Relaxed point defects in SnSi2N4 (R-3)

Each is one defect in a periodic cell, named by the atoms that it adds and removes. Nearby atoms may have rearranged, and its site needn't be the most stable one. Unless it was free, the lattice is the bulk crystal's, which may come from another functional.

One N vacancy (N47Si24Sn12, charge +3), loosely relaxed in r2SCAN:
83
Lattice="6.9297 4.0009 -6.1394 -6.9297 4.0009 -6.1394 0 8.0018 6.1394" pbc="T T T"
N -0.336 10.305 -9.979
Si -1.525 5.654 -8.451
Si -1.266 10.455 -8.484
Si 2.804 7.86 -8.383
N -2.312 9.12 -8.252
N 0.17 5.432 -8.247
N 2.117 9.423 -8.199
N -2.09 6.582 -7.119
N 2.277 6.852 -7.096
N -0.206 10.554 -7.148
Si 1.276 5.447 -6.963
Si -2.751 8.152 -6.903
Si 1.485 10.382 -6.938
N 4.658 5.156 -5.579
N -4.655 5.333 -5.588
N 0.042 13.423 -5.596
Sn -1.665 5.715 -5.354
N 0.45 5.76 -5.377
Si 6.058 6.019 -5.38
N -2.218 8.823 -5.391
N 1.797 9.62 -5.391
Sn -1.163 10.585 -5.358
N -2.437 12.14 -5.418
Si -1.674 13.685 -5.373
Si -4.049 3.701 -5.34
N -2.325 3.815 -5.329
Sn 1.812 7.634 -5.325
N -4.546 8.2 -3.85
Si -2.813 8.303 -3.859
N 2.427 11.913 -3.851
Sn 1.153 13.498 -3.869
N -4.596 3.174 -3.786
N 2.093 3.911 -3.839
Sn 4.074 4.203 -3.82
Si 1.155 5.326 -3.798
Sn -5.161 6.293 -3.835
Si 1.657 10.383 -3.831
N -1.862 14.438 -3.829
N -2.262 6.637 -3.604
N 2.235 6.699 -3.59
N -0.052 10.638 -3.619
N 2.269 9.365 -2.557
N 0.032 5.318 -2.482
N 4.589 7.801 -2.495
N -2.292 9.303 -2.544
N 1.907 1.532 -2.326
Sn -1.186 2.588 -2.286
Si 2.865 7.727 -2.336
N -6.508 9.637 -2.326
Sn 5.311 9.675 -2.291
Si -1.166 10.628 -2.29
Sn -4.111 11.708 -2.296
N -2.13 12.052 -2.297
N 4.604 12.893 -2.303
Si -1.658 5.708 -2.25
N -2.431 4.168 -2.128
Si 1.745 2.294 -0.801
Sn 1.24 5.437 -0.805
N -1.821 6.602 -0.765
N 2.311 7.174 -0.785
N -4.841 7.972 -0.774
Sn -2.891 8.408 -0.812
Si -5.772 9.426 -0.779
Sn 1.624 10.233 -0.799
N -0.408 10.407 -0.753
N 2.345 12.131 -0.75
Si 4.059 12.235 -0.814
N 2.47 3.853 -0.749
N -0.009 2.518 -0.574
N 4.673 10.622 -0.586
N -4.573 10.696 -0.54
Si 2.799 7.848 0.749
Si -1.266 6.273 0.765
Si -1.234 10.484 0.769
N 0.171 5.463 0.957
N -2.244 9.104 0.969
N 2.101 9.399 0.967
N -2.087 6.66 2.138
N 2.289 6.88 2.071
N -0.174 10.537 2.112
Si 1.29 5.518 2.32
Si -2.824 8.226 2.325
Si 1.513 10.285 2.304

One N vacancy (N47Si24Sn12, charge -3), loosely relaxed in r2SCAN:
83
Lattice="6.9297 4.0009 -6.1394 -6.9297 4.0009 -6.1394 0 8.0018 6.1394" pbc="T T T"
N -0.32 10.365 -9.905
Si -1.494 5.668 -8.418
Si 2.608 7.596 -8.38
Si -1.233 10.457 -8.422
N 0.197 5.448 -8.309
N -2.254 9.076 -8.19
N 1.951 9.213 -8.135
Si 1.45 5.748 -7.121
N -0.199 10.54 -7.052
N -2.044 6.536 -7.048
Si -2.751 8.092 -6.843
Si 1.489 10.261 -6.845
N 4.744 5.235 -5.555
N -4.738 5.299 -5.598
N 0.608 5.842 -5.618
N 0.048 13.385 -5.619
Si -4.068 3.713 -5.392
N -2.343 3.801 -5.399
Sn 2.83 7.637 -5.449
Si 5.834 6.611 -5.293
N 4.903 8.041 -5.256
N -2.231 8.794 -5.315
N 1.867 9.569 -5.328
Sn -1.185 10.555 -5.3
N -2.419 12.16 -5.311
Si -1.656 13.701 -5.338
Sn -1.464 5.673 -5.24
N -4.669 3.134 -3.906
N 2.043 4.023 -3.851
Si 1.115 5.526 -3.95
Sn 1.183 13.425 -3.913
Sn 4.065 4.3 -3.823
Sn -5.116 6.271 -3.777
N -4.663 8.279 -3.792
Si -2.954 8.294 -3.822
Si 1.697 10.322 -3.823
N 2.472 11.876 -3.824
N -1.884 14.472 -3.8
N -2.776 6.564 -3.592
N -0.028 10.628 -3.583
N 2.251 6.77 -3.514
N -0.493 5.399 -3.352
N -2.26 9.231 -2.504
N 2.3 9.411 -2.463
Si -1.906 5.595 -2.393
N 1.9 1.618 -2.305
Sn -1.155 2.595 -2.267
N 4.582 7.784 -2.277
Sn 5.272 9.677 -2.309
Si -1.16 10.593 -2.264
Sn -4.111 11.788 -2.258
N -2.105 12.043 -2.295
N -2.605 3.999 -2.223
Si 2.837 7.729 -2.225
Sn 1.124 5.466 -0.924
N -1.909 6.356 -0.816
N -4.828 7.903 -0.802
Sn -2.815 8.196 -0.799
Si -5.753 9.385 -0.813
Sn 1.69 10.428 -0.763
N 2.467 12.317 -0.82
Si 4.185 12.294 -0.773
Si 1.7 2.352 -0.736
N 2.334 7.233 -0.676
N -0.376 10.39 -0.738
N 2.508 3.843 -0.616
N -4.598 10.696 -0.581
N -0.026 2.604 -0.541
N 4.692 10.637 -0.549
Si -1.472 5.64 0.748
Si 2.797 7.916 0.793
Si -1.265 10.464 0.762
N -2.274 9.08 0.945
N 0.202 5.61 0.975
N 2.165 9.519 0.992
N -2.117 6.568 2.073
N 2.296 6.963 2.133
N -0.186 10.462 2.1
Si 1.219 5.616 2.294
Si -2.752 8.138 2.304
Si 1.513 10.386 2.318
N 0.387 5.682 3.834
N -2.182 8.811 3.816

One N vacancy (N47Si24Sn12, charge +1), loosely relaxed in r2SCAN:
83
Lattice="6.9297 4.0009 -6.1394 -6.9297 4.0009 -6.1394 0 8.0018 6.1394" pbc="T T T"
Si -1.516 5.67 -8.434
Si 2.787 7.843 -8.415
Si -1.271 10.472 -8.436
N 0.188 5.522 -8.212
N -2.285 9.104 -8.23
N 2.095 9.408 -8.231
N -2.148 6.562 -7.11
N 2.373 6.897 -7.055
N -0.187 10.536 -7.113
Si 1.285 5.577 -6.876
Si -2.782 8.145 -6.894
Si 1.512 10.309 -6.886
N 4.667 5.167 -5.578
N -4.721 5.333 -5.591
N 0.036 13.394 -5.582
Si -4.087 3.705 -5.354
N -2.363 3.82 -5.365
N 0.4 5.627 -5.387
Sn -1.628 5.705 -5.358
Si 5.896 6.297 -5.37
Sn 3.17 7.822 -5.368
N -2.279 8.838 -5.386
N 1.892 9.523 -5.39
Sn -1.176 10.563 -5.352
N -2.459 12.13 -5.393
Si -1.682 13.677 -5.349
Si 1.192 5.459 -3.876
Si -2.849 8.293 -3.859
Si 1.668 10.3 -3.872
N -4.626 3.151 -3.808
N 2.086 3.965 -3.824
Sn 4.071 4.23 -3.816
Sn -5.234 6.296 -3.842
N 6.531 6.388 -3.823
N -4.58 8.2 -3.842
N 2.427 11.865 -3.835
Sn 1.159 13.445 -3.843
N -1.877 14.442 -3.816
N 2.365 6.74 -3.675
N -2.297 6.636 -3.626
N -0.047 10.619 -3.629
N 0.055 5.444 -2.532
N -2.308 9.28 -2.532
N 2.259 9.363 -2.52
N 4.572 7.813 -2.382
N 1.862 1.553 -2.327
Sn -1.2 2.553 -2.316
Si -1.659 5.705 -2.3
Si 2.832 7.715 -2.323
N -6.53 9.613 -2.315
Sn 5.291 9.696 -2.261
Si -1.173 10.604 -2.299
Sn -4.123 11.728 -2.301
N -2.12 12.05 -2.319
N 4.638 12.834 -2.316
N -2.428 4.155 -2.226
Si 1.691 2.312 -0.793
Sn 1.177 5.441 -0.805
N -1.877 6.494 -0.765
N 2.271 7.165 -0.771
N -4.836 7.941 -0.771
Sn -2.865 8.329 -0.796
Si -5.77 9.395 -0.776
Sn 1.622 10.309 -0.798
N -0.424 10.386 -0.761
N 2.345 12.202 -0.75
Si 4.056 12.251 -0.803
N 2.436 3.865 -0.75
N -0.061 2.591 -0.58
N 4.66 10.631 -0.552
N -4.617 10.712 -0.558
Si 2.764 7.862 0.749
Si -1.49 5.867 0.76
Si -1.267 10.488 0.754
N 0.12 5.392 0.961
N -2.289 9.115 0.97
N 2.105 9.438 0.963
N -2.102 6.61 2.128
N 2.23 6.895 2.072
N -0.19 10.533 2.089
Si 1.238 5.511 2.309
Si -2.82 8.178 2.304
Si 1.505 10.34 2.295

One N vacancy (N47Si24Sn12, charge -1), loosely relaxed in r2SCAN:
83
Lattice="6.9297 4.0009 -6.1394 -6.9297 4.0009 -6.1394 0 8.0018 6.1394" pbc="T T T"
Si 2.655 7.632 -8.477
Si -1.511 5.684 -8.445
Si -1.253 10.487 -8.427
N 0.19 5.549 -8.225
N -2.257 9.102 -8.233
N 2.023 9.264 -8.178
N -2.144 6.567 -7.115
N -0.182 10.531 -7.083
Si 1.432 5.806 -6.987
Si -2.781 8.151 -6.904
Si 1.513 10.273 -6.866
N 4.737 5.247 -5.579
N -4.681 5.367 -5.617
N 0.039 13.363 -5.614
Si -4.091 3.724 -5.432
N -2.361 3.814 -5.399
Sn -1.595 5.698 -5.37
N 0.446 5.722 -5.429
Sn 2.762 7.603 -5.378
N -2.263 8.817 -5.373
N -2.462 12.142 -5.36
Si -1.674 13.683 -5.362
Si 5.788 6.629 -5.327
N 4.81 8.035 -5.292
N 1.88 9.547 -5.348
Sn -1.18 10.57 -5.334
N -4.72 3.165 -3.959
N 2.104 3.983 -3.858
Sn 4.111 4.288 -3.858
Si 1.153 5.444 -3.857
Sn 1.157 13.43 -3.866
Sn -5.252 6.229 -3.809
N 6.555 6.411 -3.792
N -4.576 8.164 -3.826
Si -2.85 8.259 -3.846
Si 1.692 10.319 -3.838
N 2.46 11.878 -3.82
N -1.878 14.456 -3.83
N -2.331 6.585 -3.62
N -0.034 10.648 -3.61
N 2.252 6.724 -3.477
N -0.032 5.316 -2.545
N -2.266 9.244 -2.519
N 2.273 9.409 -2.465
N 1.863 1.581 -2.328
Sn -1.15 2.576 -2.279
N -2.548 4.04 -2.261
Si -1.762 5.605 -2.283
N 4.562 7.807 -2.259
N -6.531 9.588 -2.336
Sn 5.278 9.692 -2.291
Si -1.162 10.602 -2.284
Sn -4.118 11.758 -2.31
N -2.109 12.055 -2.317
Si 2.824 7.743 -2.244
Si 1.673 2.353 -0.785
N 2.441 3.902 -0.778
Sn 1.145 5.467 -0.827
N -1.91 6.395 -0.753
N -4.809 7.91 -0.791
Sn -2.811 8.24 -0.788
Si -5.757 9.369 -0.81
N -0.39 10.411 -0.752
Sn 1.671 10.457 -0.773
Si 4.16 12.309 -0.781
N 2.436 12.356 -0.769
N 2.248 7.19 -0.717
N 4.668 10.648 -0.555
N -4.627 10.714 -0.611
N -0.035 2.656 -0.545
Si -1.535 5.634 0.777
Si 2.756 7.884 0.771
Si -1.261 10.485 0.753
N 0.177 5.48 0.951
N -2.271 9.105 0.957
N 2.116 9.477 0.96
N -2.101 6.582 2.095
N 2.27 6.895 2.092
N -0.184 10.55 2.086
Si 1.254 5.505 2.287
Si -2.762 8.151 2.303
Si 1.514 10.368 2.294
N -2.2 8.818 3.813

One N vacancy (N47Si24Sn12, charge +2, atomic moments summing to 0.7 μB), loosely relaxed in r2SCAN:
83
Lattice="6.9297 4.0009 -6.1394 -6.9297 4.0009 -6.1394 0 8.0018 6.1394" pbc="T T T"
N -0.326 10.311 -9.974
Si -1.256 10.452 -8.478
Si -1.507 5.642 -8.442
Si 2.759 7.859 -8.299
N -2.286 9.103 -8.251
N 0.178 5.388 -8.237
N 2.137 9.459 -8.189
N -2.083 6.574 -7.113
N -0.184 10.562 -7.143
N 2.163 6.912 -7.007
Si 1.283 5.442 -6.927
Si -2.749 8.145 -6.903
Si 1.527 10.422 -6.918
N 4.695 5.133 -5.576
N -4.64 5.342 -5.58
N 0.054 13.418 -5.588
N 0.393 5.495 -5.383
Sn -1.663 5.682 -5.353
Si 6.071 6.026 -5.376
N -2.255 8.846 -5.396
N 1.951 9.716 -5.405
Sn -1.147 10.577 -5.357
N -2.428 12.131 -5.423
Si -1.662 13.677 -5.373
Si -4.058 3.703 -5.315
N -2.336 3.791 -5.318
Sn 1.289 7.753 -5.312
N -4.549 8.205 -3.854
Si -2.816 8.302 -3.864
Si 1.713 10.413 -3.858
N -4.617 3.202 -3.752
N 2.12 3.896 -3.811
Sn 4.09 4.196 -3.823
Si 1.155 5.301 -3.817
Sn -5.152 6.292 -3.826
N 2.453 11.957 -3.825
Sn 1.159 13.515 -3.849
N -1.847 14.425 -3.824
N -2.259 6.634 -3.608
N 2.135 6.727 -3.643
N -0.019 10.624 -3.629
N -2.283 9.307 -2.554
N 2.307 9.391 -2.566
N 0.012 5.246 -2.486
N 4.573 7.775 -2.508
Si 2.827 7.713 -2.405
N 1.921 1.526 -2.322
Sn -1.173 2.619 -2.287
Si -1.671 5.69 -2.251
N -6.522 9.646 -2.333
Sn 5.286 9.652 -2.304
Si -1.139 10.621 -2.3
Sn -4.1 11.702 -2.299
N -2.118 12.039 -2.298
N 4.644 12.904 -2.3
N -2.458 4.158 -2.1
Si 1.753 2.294 -0.798
N 2.473 3.854 -0.754
Sn 1.237 5.438 -0.829
N -1.803 6.61 -0.776
N 2.302 7.18 -0.811
N -4.826 8.02 -0.814
Sn -2.873 8.41 -0.817
Si -5.774 9.449 -0.785
Sn 1.651 10.252 -0.81
N -0.392 10.39 -0.759
N 2.386 12.144 -0.76
Si 4.093 12.235 -0.819
N 0.003 2.517 -0.572
N 4.691 10.614 -0.59
N -4.596 10.727 -0.531
Si 2.803 7.845 0.727
Si -1.27 6.263 0.759
Si -1.218 10.482 0.766
N 0.17 5.456 0.946
N -2.232 9.106 0.96
N 2.121 9.404 0.957
N -2.065 6.677 2.137
N 2.279 6.888 2.06
N -0.16 10.504 2.112
Si 1.282 5.52 2.314
Si -2.799 8.244 2.33
Si 1.53 10.278 2.303

One N vacancy (N47Si24Sn12, charge -2, atomic moments summing to 0.7 μB), loosely relaxed in r2SCAN:
83
Lattice="6.9297 4.0009 -6.1394 -6.9297 4.0009 -6.1394 0 8.0018 6.1394" pbc="T T T"
N -1.867 6.474 -9.934
N -0.341 10.383 -9.924
Si -1.489 5.682 -8.406
Si 2.632 7.653 -8.41
Si -1.237 10.46 -8.429
N 0.218 5.491 -8.288
N -2.257 9.079 -8.195
N 1.961 9.245 -8.164
Si 1.425 5.717 -7.066
N -0.197 10.537 -7.062
N -2.039 6.539 -7.032
Si 1.489 10.27 -6.863
Si -2.748 8.096 -6.845
N -4.747 5.294 -5.592
N 4.703 5.253 -5.563
N 0.615 5.885 -5.563
N 0.049 13.386 -5.618
Si -4.071 3.706 -5.38
N -2.345 3.8 -5.385
Sn 2.803 7.636 -5.391
N 1.871 9.536 -5.35
Si 5.814 6.61 -5.315
N 4.85 8.035 -5.309
N -2.237 8.81 -5.324
Sn -1.187 10.563 -5.311
N -2.417 12.165 -5.31
Si -1.656 13.705 -5.335
Sn -1.478 5.675 -5.214
N -4.669 3.11 -3.887
Si 1.119 5.498 -3.908
Sn 1.176 13.396 -3.913
N 2.052 4.011 -3.849
Sn 4.072 4.29 -3.823
Sn -5.147 6.294 -3.803
N -4.652 8.279 -3.79
Si -2.942 8.304 -3.829
Si 1.698 10.305 -3.833
N 2.473 11.855 -3.839
N -2.728 6.575 -3.61
N -0.021 10.636 -3.596
N 2.255 6.755 -3.505
N -0.468 5.336 -3.296
N -2.259 9.243 -2.511
N 2.294 9.396 -2.471
Si -1.894 5.606 -2.386
N 1.9 1.606 -2.304
Sn -1.157 2.598 -2.284
N 4.584 7.792 -2.287
Sn 5.278 9.686 -2.303
Si -1.154 10.597 -2.271
Sn -4.099 11.781 -2.258
N -2.089 12.053 -2.297
N -2.599 4.016 -2.216
Si 2.847 7.728 -2.215
Sn 1.154 5.471 -0.908
N -1.904 6.371 -0.818
N -4.825 7.904 -0.792
Sn -2.814 8.212 -0.805
Si -5.751 9.387 -0.811
Sn 1.686 10.407 -0.767
N 2.45 12.309 -0.822
Si 4.173 12.296 -0.782
Si 1.692 2.343 -0.742
N 2.343 7.229 -0.669
N -0.375 10.397 -0.743
N -0.036 2.617 -0.553
N 2.504 3.84 -0.627
N -4.593 10.695 -0.576
N 4.689 10.645 -0.547
Si -1.488 5.642 0.737
Si 2.802 7.917 0.801
Si -1.262 10.462 0.76
N -2.274 9.08 0.941
N 0.19 5.556 0.969
N 2.172 9.518 0.99
N -2.114 6.561 2.071
N 2.285 6.961 2.132
N -0.182 10.452 2.093
Si 1.216 5.609 2.294
Si -2.75 8.134 2.295
Si 1.515 10.375 2.319
N 0.39 5.675 3.833
N -2.199 8.818 3.809

One Si vacancy (N48Si23Sn12, charge -4), loosely relaxed in r2SCAN:
83
Lattice="6.9297 4.0009 -6.1394 -6.9297 4.0009 -6.1394 0 8.0018 6.1394" pbc="T T T"
N 1.939 7.493 -9.799
Si -1.467 5.66 -8.453
Si -1.234 10.467 -8.468
Si 2.724 7.874 -8.383
N 0.217 5.427 -8.287
N -2.251 9.108 -8.284
N 2.191 9.486 -8.143
N -2.084 6.609 -7.165
N -0.208 10.462 -7.093
N 2.28 6.881 -7.04
Si 1.202 5.532 -6.88
Si -2.772 8.163 -6.946
Si 1.493 10.284 -6.858
N -4.418 5.634 -5.678
N 4.665 5.278 -5.594
N 0.045 13.421 -5.628
Sn -2.115 5.528 -5.407
N 0.327 5.634 -5.405
Si 5.801 6.619 -5.365
N 4.831 8.06 -5.353
N -2.331 8.841 -5.403
N -2.427 12.128 -5.389
Si -1.65 13.682 -5.372
N -2.275 3.626 -5.25
Sn 2.821 7.725 -5.313
N 1.85 9.527 -5.334
Sn -1.186 10.53 -5.327
N 2.098 3.973 -3.87
Sn 4.104 4.257 -3.873
Si 1.089 5.414 -3.907
Sn -5.215 6.057 -3.901
Si -2.876 8.253 -3.853
Sn 1.274 13.675 -3.941
N 6.565 6.388 -3.832
N -4.6 8.148 -3.798
Si 1.686 10.383 -3.846
N 2.446 11.945 -3.844
N -1.86 14.446 -3.842
N -2.304 6.627 -3.629
N 2.256 6.736 -3.582
N -0.032 10.61 -3.626
N -2.212 9.229 -2.574
N -0.003 5.386 -2.529
N 2.303 9.399 -2.519
N 1.966 1.599 -2.293
Sn -1.178 2.611 -2.324
Si -1.735 5.715 -2.277
Si 2.834 7.734 -2.278
N 4.563 7.781 -2.31
Sn 5.251 9.684 -2.296
Si -1.145 10.584 -2.285
N -2.095 12.042 -2.299
N 4.669 12.844 -2.321
N -2.476 4.139 -2.224
Sn -4.107 11.731 -2.099
N 2.444 4.011 -0.917
Si 1.734 2.435 -0.784
Sn 1.133 5.522 -0.821
N -1.913 6.518 -0.757
Sn -2.983 8.483 -0.789
Si -5.777 9.32 -0.849
N -4.418 10.309 -0.774
N -0.348 10.32 -0.773
Sn 1.676 10.317 -0.769
Si 4.086 12.307 -0.791
N 2.26 7.234 -0.731
N -4.9 7.859 -0.674
N 2.367 12.213 -0.746
N -0.021 2.636 -0.573
N 4.662 10.651 -0.56
Si -1.539 5.714 0.732
Si 2.79 7.859 0.821
Si -1.186 10.433 0.783
N 0.173 5.526 0.954
N -2.125 8.989 0.97
N 2.195 9.459 0.987
N -2.171 6.541 2.105
N -0.097 10.387 2.136
N 2.278 6.919 2.152
Si 1.274 5.505 2.305
Si -2.763 8.148 2.287
Si 1.579 10.326 2.331
N 0.333 5.534 3.781

One Si vacancy (N48Si23Sn12, charge -3, atomic moments summing to 0.7 μB), loosely relaxed in r2SCAN:
83
Lattice="6.9297 4.0009 -6.1394 -6.9297 4.0009 -6.1394 0 8.0018 6.1394" pbc="T T T"
Si -1.482 5.668 -8.46
Si -1.242 10.476 -8.478
Si 2.75 7.826 -8.399
N 0.203 5.46 -8.295
N -2.262 9.117 -8.297
N 2.102 9.407 -8.183
N -2.098 6.622 -7.175
N -0.222 10.479 -7.101
N 2.247 6.885 -7.03
Si -2.779 8.185 -6.956
Si 1.175 5.536 -6.877
Si 1.474 10.261 -6.881
N -4.406 5.618 -5.657
N 4.654 5.289 -5.6
N 0.059 13.436 -5.629
Sn -2.161 5.588 -5.418
N 0.253 5.589 -5.409
Si 5.799 6.626 -5.368
N -2.315 8.836 -5.407
N -2.424 12.137 -5.383
Si -1.643 13.693 -5.377
Sn 2.826 7.725 -5.317
N 4.833 8.073 -5.344
N 1.83 9.518 -5.349
Sn -1.183 10.542 -5.333
N -2.084 3.68 -4.945
N 2.076 3.972 -3.871
Sn 4.084 4.265 -3.887
Si 1.061 5.41 -3.914
Sn -5.207 6.155 -3.886
Si -2.868 8.273 -3.856
Si 1.671 10.367 -3.856
N 2.436 11.914 -3.852
Sn 1.285 13.637 -3.929
N -4.663 3.304 -3.757
N 6.568 6.393 -3.838
N -4.594 8.179 -3.808
N -1.875 14.45 -3.845
N -2.333 6.626 -3.617
N 2.234 6.73 -3.601
N -0.043 10.63 -3.622
N -2.202 9.232 -2.579
N -0.012 5.386 -2.527
N 2.271 9.384 -2.527
N 1.986 1.596 -2.293
Sn -1.189 2.623 -2.321
Si -1.734 5.72 -2.261
Si 2.824 7.726 -2.294
N 4.554 7.792 -2.326
Sn 5.256 9.691 -2.294
Si -1.153 10.59 -2.282
N 4.655 12.857 -2.323
N -2.102 12.047 -2.234
N -2.475 4.157 -2.134
Sn -4.12 11.717 -2.139
N 2.443 4.004 -0.896
Si 1.743 2.424 -0.783
Sn 1.132 5.519 -0.823
N -1.915 6.541 -0.753
Sn -2.993 8.459 -0.816
Si -5.757 9.326 -0.849
N -4.386 10.316 -0.778
N -0.363 10.331 -0.758
Sn 1.682 10.321 -0.782
Si 4.073 12.317 -0.796
N 2.267 7.226 -0.743
N -4.904 7.838 -0.725
N 2.347 12.222 -0.749
N -0.011 2.623 -0.57
N 4.657 10.659 -0.564
Si -1.539 5.726 0.735
Si 2.796 7.864 0.802
Si -1.148 10.341 0.796
N 0.171 5.531 0.952
N -2.196 9.019 0.959
N 2.191 9.459 0.974
N -2.152 6.565 2.105
N 2.281 6.925 2.132
N -0.089 10.326 2.147
Si 1.267 5.527 2.299
Si -2.786 8.153 2.296
Si 1.592 10.318 2.332
N 0.346 5.564 3.784

One Sn vacancy (N48Si24Sn11, charge -4), loosely relaxed in r2SCAN:
83
Lattice="6.9297 4.0009 -6.1394 -6.9297 4.0009 -6.1394 0 8.0018 6.1394" pbc="T T T"
Si -1.273 10.521 -8.507
Si -1.529 5.706 -8.443
Si 2.766 7.848 -8.367
N 0.157 5.485 -8.202
N -2.166 9.079 -8.221
N 2.092 9.447 -8.219
N 2.412 6.762 -7.215
N -0.194 10.752 -7.244
N -2.118 6.586 -7.084
Si 1.332 5.583 -6.885
Si -2.75 8.172 -6.9
Si 1.457 10.374 -6.912
N 4.737 5.173 -5.61
N -4.651 5.396 -5.606
N 0.077 13.435 -5.556
N 4.835 8.042 -5.482
Si -4.093 3.749 -5.355
N -2.361 3.819 -5.377
N 0.423 5.601 -5.371
Si 5.694 6.646 -5.399
N -2.245 8.878 -5.383
N 1.346 9.682 -5.396
Sn -0.938 10.508 -5.358
Sn -1.598 5.705 -5.346
N -2.349 12.092 -5.341
Si -1.659 13.683 -5.327
N 2.057 3.864 -3.877
Sn -5.318 6.285 -3.853
N 6.511 6.403 -3.871
N -4.568 8.189 -3.858
Si -2.839 8.318 -3.858
Si 1.591 10.301 -3.867
N -4.691 3.237 -3.842
Sn 4.001 4.416 -3.849
Si 1.195 5.376 -3.838
N 2.447 11.839 -3.811
Sn 1.212 13.466 -3.788
N -1.922 14.484 -3.81
N -2.231 6.687 -3.627
N -0.071 10.74 -3.479
N 2.447 6.391 -3.408
N 2.168 9.279 -2.564
N 0.015 5.361 -2.524
N -2.31 9.298 -2.504
N -2.462 4.168 -2.416
Si 2.846 7.651 -2.388
N 4.556 7.826 -2.365
N 1.869 1.539 -2.319
Si -1.68 5.685 -2.299
N -6.494 9.664 -2.327
Sn 5.297 9.686 -2.309
Sn -4.124 11.736 -2.278
N 4.68 12.783 -2.314
Sn -1.237 2.577 -2.243
Si -1.204 10.648 -2.226
N -2.149 12.086 -2.236
Si 1.672 2.347 -0.801
N 2.463 3.899 -0.795
Sn 1.207 5.513 -0.845
N -1.852 6.466 -0.773
N -4.789 7.985 -0.788
Sn -2.8 8.257 -0.781
Si -5.75 9.419 -0.768
Sn 1.637 10.242 -0.804
Si 4.076 12.261 -0.77
N 2.349 7.198 -0.748
N -0.435 10.36 -0.704
N 2.347 12.136 -0.74
N -0.032 2.585 -0.579
N 4.655 10.588 -0.566
N -4.638 10.762 -0.546
Si -1.536 5.578 0.731
Si 2.876 7.835 0.764
Si -1.286 10.47 0.801
N 0.216 5.565 0.939
N -2.331 9.118 0.988
N 2.101 9.364 0.975
N -2.091 6.563 2.069
N 2.357 6.871 2.101
N -0.216 10.462 2.132
Si 1.276 5.541 2.274
Si -2.784 8.11 2.31
Si 1.489 10.276 2.293

One Sn vacancy (N48Si24Sn11, charge -3, atomic moments summing to 0.7 μB), relaxed in r2SCAN:
83
Lattice="6.9297 4.0009 -6.1394 -6.9297 4.0009 -6.1394 0 8.0018 6.1394" pbc="T T T"
N -1.92 6.488 -9.952
Si -1.277 10.515 -8.504
Si -1.524 5.712 -8.443
Si 2.763 7.845 -8.352
N 0.166 5.507 -8.195
N -2.177 9.08 -8.223
N 2.095 9.446 -8.221
N 2.417 6.805 -7.151
N -0.199 10.732 -7.24
N -2.122 6.585 -7.085
Si 1.333 5.602 -6.869
Si -2.748 8.17 -6.897
Si 1.456 10.367 -6.909
N 4.712 5.176 -5.606
N -4.657 5.379 -5.603
N 0.067 13.435 -5.559
N -2.358 3.817 -5.362
N 0.416 5.605 -5.367
Si 5.754 6.535 -5.408
N 4.979 8.05 -5.449
N -2.246 8.876 -5.383
N 1.385 9.671 -5.399
Sn -0.956 10.515 -5.359
Si -4.089 3.735 -5.346
Sn -1.602 5.705 -5.347
N -2.362 12.095 -5.347
Si -1.667 13.683 -5.328
N 2.049 3.867 -3.872
Sn -5.288 6.284 -3.852
N 6.523 6.39 -3.874
N -4.569 8.194 -3.862
Si -2.837 8.318 -3.861
Si 1.596 10.301 -3.874
N -4.674 3.217 -3.825
Sn 3.99 4.393 -3.836
Si 1.19 5.382 -3.84
N 2.443 11.845 -3.814
Sn 1.197 13.46 -3.795
N -2.246 6.68 -3.625
N -0.07 10.741 -3.494
N 2.432 6.406 -3.41
N 2.178 9.295 -2.561
N 0.006 5.358 -2.521
N -2.314 9.306 -2.513
N -2.459 4.163 -2.357
Si 2.836 7.658 -2.388
N 4.553 7.821 -2.387
N 1.879 1.534 -2.326
Sn -1.224 2.573 -2.268
Si -1.686 5.688 -2.299
N -6.509 9.658 -2.329
Sn 5.286 9.684 -2.3
Sn -4.12 11.727 -2.283
N 4.673 12.793 -2.317
Si -1.2 10.653 -2.236
N -2.144 12.092 -2.244
Sn 1.224 5.5 -0.864
Si 1.686 2.328 -0.805
N 2.464 3.885 -0.787
N -1.882 6.481 -0.771
N -4.806 7.985 -0.797
Sn -2.827 8.292 -0.791
Si -5.762 9.419 -0.77
Sn 1.634 10.257 -0.808
Si 4.065 12.26 -0.781
N 2.337 7.197 -0.749
N -0.435 10.366 -0.713
N 2.343 12.154 -0.743
N -0.027 2.546 -0.588
N 4.656 10.602 -0.565
N -4.634 10.751 -0.545
Si -1.523 5.684 0.725
Si 2.864 7.838 0.758
Si -1.28 10.47 0.792
N 0.194 5.516 0.932
N -2.324 9.116 0.983
N 2.109 9.375 0.965
N -2.105 6.572 2.073
N 2.317 6.88 2.091
N -0.208 10.458 2.121
Si 1.268 5.533 2.285
Si -2.797 8.128 2.309
Si 1.496 10.274 2.288
